Relaxed crystal structures

Sc2B2S (R-3m), relaxed in r2SCAN:
{"group": "R-3m", "cell": {"a": 3.304, "c": 20.443}, "sites": [["S", "3a", 0, 0, 0], ["Sc", "6c", 0, 0, 0.4173], ["B", "6c", 0, 0, 0.1705]]}

Sc3Sb2S (P-3m1), relaxed in r2SCAN:
{"group": "P-3m1", "cell": {"a": 3.981, "c": 9.925}, "sites": [["S", "1a", 0, 0, 0], ["Sc", "2d", "1/3", "2/3", 0.1435], ["Sb", "2d", "1/3", "2/3", 0.678], ["Sc", "1b", 0, 0, 0.5]]}

Sc3As2S (I4/mmm), relaxed in r2SCAN:
{"group": "I4/mmm", "cell": {"a": 3.817, "c": 16.165}, "sites": [["S", "2a", 0, 0, 0], ["Sc", "2b", 0, 0, 0.5], ["Sc", "4e", 0, 0, 0.1656], ["As", "4e", 0, 0, 0.3345]]}
